Relaxed structures: Fr2Na3Br5

One point defect at a time was put into Fr2Na3Br5: Na vacancy (6-fold site); H interstitial; O interstitial. The perfect cell has 30 atoms. Its lattice was held, and the atoms relaxed.

Fr2Na3Br5 (C2/m), relaxed in r2SCAN:
{"group": "C2/m", "cell": {"a": 16.235, "b": 4.707, "c": 11.525, "beta": 124.61}, "sites": [["Br", "2d", 0, 0.5, 0.5], ["Br", "4i", 0.0721, 0.5, 0.9085], ["Br", "4i", 0.1871, 0, 0.3189], ["Fr", "4i", 0.1755, 0, 0.77], ["Na", "2a", 0, 0, 0], ["Na", "4i", 0.1156, 0.5, 0.3782]]}

Fr2Na3Br5 (C2/m), relaxed in PBEsol:
{"group": "C2/m", "cell": {"a": 16.064, "b": 4.654, "c": 11.427, "beta": 124.8}, "sites": [["Br", "2d", 0, 0.5, 0.5], ["Br", "4i", 0.0742, 0.5, 0.9096], ["Br", "4i", 0.1889, 0, 0.3173], ["Fr", "4i", 0.1743, 0, 0.7688], ["Na", "2a", 0, 0, 0], ["Na", "4i", 0.1157, 0.5, 0.3772]]}

A neutral Na vacancy (6-fold site) in Fr2Na3Br5 (C2/m), 30-atom cell, spin-polarized, relaxed in r2SCAN:
{"group": "C2/m", "cell": {"a": 16.235, "b": 14.12, "c": 11.525, "beta": 124.61}, "sites": [["Br", "2d", 0, 0.5, 0.5], ["Br", "4h", 0, 0.1739, 0.5], ["Br", "4i", 0.0763, 0.5, 0.9115], ["Br", "4i", 0.1959, 0, 0.345], ["Br", "8j", 0.0653, 0.184, 0.8968], ["Br", "8j", 0.1896, 0.3346, 0.3136], ["Fr", "4i", 0.1674, 0, 0.7701], ["Fr", "8j", 0.1845, 0.3403, 0.7733], ["Na", "4g", 0, 0.3425, 0], ["Na", "4i", 0.1139, 0.5, 0.3726], ["Na", "8j", 0.1217, 0.1698, 0.3851]]}

A neutral Na vacancy (6-fold site) in Fr2Na3Br5 (C2/m), 30-atom cell, spin-polarized, relaxed in PBEsol:
{"group": "C2/m", "cell": {"a": 16.064, "b": 13.961, "c": 11.427, "beta": 124.8}, "sites": [["Br", "2d", 0, 0.5, 0.5], ["Br", "4h", 0, 0.1733, 0.5], ["Br", "4i", 0.0782, 0.5, 0.9127], ["Br", "4i", 0.1986, 0, 0.343], ["Br", "8j", 0.0685, 0.1839, 0.8967], ["Br", "8j", 0.1917, 0.3348, 0.3125], ["Fr", "4i", 0.1668, 0, 0.7696], ["Fr", "8j", 0.1832, 0.3399, 0.7726], ["Na", "4g", 0, 0.3413, 0], ["Na", "4i", 0.1134, 0.5, 0.3711], ["Na", "8j", 0.1215, 0.1696, 0.3835]]}

A neutral H interstitial in Fr2Na3Br5 (C2/m), 30-atom cell, spin-polarized, relaxed in r2SCAN:
31
Lattice="-8.1177 -7.0601 0.004 -8.1177 7.0601 0.004 6.541 0 -9.4895" pbc="T T T"
Br -3.355 -4.689 -8.605
Br -3.365 0 -8.625
Br -3.355 4.689 -8.605
Fr -5.951 -2.35 -7.312
Fr 2.149 0 -7.288
Fr -5.951 2.35 -7.312
Br -0.645 -2.362 -6.474
Br -8.76 0 -6.461
Br -0.645 2.362 -6.474
Na -2.185 -4.709 -5.88
Na -2.188 0 -5.908
Na -2.185 4.709 -5.88
Br -4.864 0 -4.751
Br -4.861 -4.696 -4.746
Br -4.861 4.696 -4.746
Na -7.532 -4.693 -3.602
Na -7.535 0 -3.595
Na -7.532 4.693 -3.602
Br -0.938 0 -3.079
Br -9.088 -2.349 -3.026
Br -9.088 2.349 -3.026
Fr -3.772 -2.34 -2.181
Fr -11.907 0 -2.183
Fr -3.772 2.34 -2.181
Br -6.371 -4.703 -0.876
Br -6.37 0 -0.871
Br -6.371 4.703 -0.876
H -2.55 0 -0.33
Na -8.125 -2.339 -0.008
Na 0 0 -0.019
Na -8.125 2.339 -0.008

A neutral H interstitial in Fr2Na3Br5 (C2/m), 30-atom cell, spin-polarized, relaxed in PBEsol:
31
Lattice="-8.032 -6.9806 0.0233 -8.032 6.9806 0.0233 6.4946 0 -9.4019" pbc="T T T"
Br -3.326 -4.659 -8.516
Br -3.339 0 -8.534
Br -3.326 4.659 -8.516
Fr -5.856 -2.326 -7.215
Fr 2.15 0 -7.212
Fr -5.856 2.326 -7.215
Br -0.584 -2.34 -6.424
Br -8.603 0 -6.389
Br -0.584 2.34 -6.424
Na -2.14 -4.661 -5.813
Na -2.143 0 -5.845
Na -2.14 4.661 -5.813
Br -4.798 -4.638 -4.684
Br -4.805 0 -4.693
Br -4.798 4.638 -4.684
Na -7.453 -4.636 -3.545
Na -7.461 0 -3.536
Na -7.453 4.636 -3.545
Br -9.036 -2.324 -2.954
Br -0.961 0 -3.031
Br -9.036 2.324 -2.954
Fr -3.738 -2.292 -2.148
Fr -11.795 0 -2.142
Fr -3.738 2.292 -2.148
Br -6.274 -4.644 -0.846
Br -6.289 0 -0.84
Br -6.274 4.644 -0.846
H -2.487 0 -0.251
Na -8.042 -2.314 0.008
Na 0.014 0 -0.03
Na -8.042 2.314 0.008

A neutral O interstitial in Fr2Na3Br5 (C2/m), 30-atom cell, spin-polarized, relaxed in r2SCAN:
31
Lattice="-8.1177 -7.0601 0.004 -8.1177 7.0601 0.004 6.541 0 -9.4895" pbc="T T T"
Na -9.546 0 -9.444
Br -3.388 -4.627 -8.573
Br -3.412 0 -8.627
Br -3.388 4.627 -8.573
Fr 2.186 0 -7.364
Fr -5.993 -2.342 -7.291
Fr -5.993 2.342 -7.291
Br -0.657 -2.352 -6.493
Br -0.657 2.352 -6.493
Br -8.808 0 -6.446
Na -2.221 0 -5.934
Na -2.2 -4.685 -5.844
Na -2.2 4.685 -5.844
Br -4.878 -4.69 -4.745
Br -4.896 0 -4.748
Br -4.878 4.69 -4.745
Na -7.54 -4.695 -3.609
Na -7.563 0 -3.589
Na -7.54 4.695 -3.609
Br -0.973 0 -3.142
Br -9.106 -2.361 -3.027
Br -9.106 2.361 -3.027
Fr -11.916 0 -2.199
Fr -3.778 -2.288 -2.144
Fr -3.778 2.288 -2.144
Br -6.377 -4.69 -0.877
Br -6.433 0 -0.875
Br -6.377 4.69 -0.877
O -2.092 0 -0.407
Na -8.142 -2.322 -0.016
Na -8.142 2.322 -0.016

A neutral O interstitial in Fr2Na3Br5 (C2/m), 30-atom cell, spin-polarized, relaxed in PBEsol:
31
Lattice="-8.032 -6.9806 0.0233 -8.032 6.9806 0.0233 6.4946 0 -9.4019" pbc="T T T"
Na -9.41 0 -9.322
Br -3.354 -4.614 -8.489
Br -3.385 0 -8.537
Br -3.354 4.614 -8.489
Fr 2.201 0 -7.316
Fr -5.892 -2.323 -7.192
Fr -5.892 2.323 -7.192
Br -0.602 -2.324 -6.427
Br -8.636 0 -6.363
Br -0.602 2.324 -6.427
Na -2.184 0 -5.869
Na -2.154 -4.641 -5.775
Na -2.154 4.641 -5.775
Br -4.819 -4.642 -4.687
Br -4.834 0 -4.69
Br -4.819 4.642 -4.687
Na -7.459 -4.639 -3.541
Na -7.487 0 -3.531
Na -7.459 4.639 -3.541
Br -1.008 0 -3.051
Br -9.054 -2.337 -2.951
Br -9.054 2.337 -2.951
Fr -11.805 0 -2.156
Fr -3.746 -2.246 -2.109
Fr -3.746 2.246 -2.109
Br -6.276 -4.629 -0.842
Br -6.357 0 -0.847
Br -6.276 4.629 -0.842
O -2.056 0 -0.426
Na -8.055 -2.299 0.003
Na -8.055 2.299 0.003
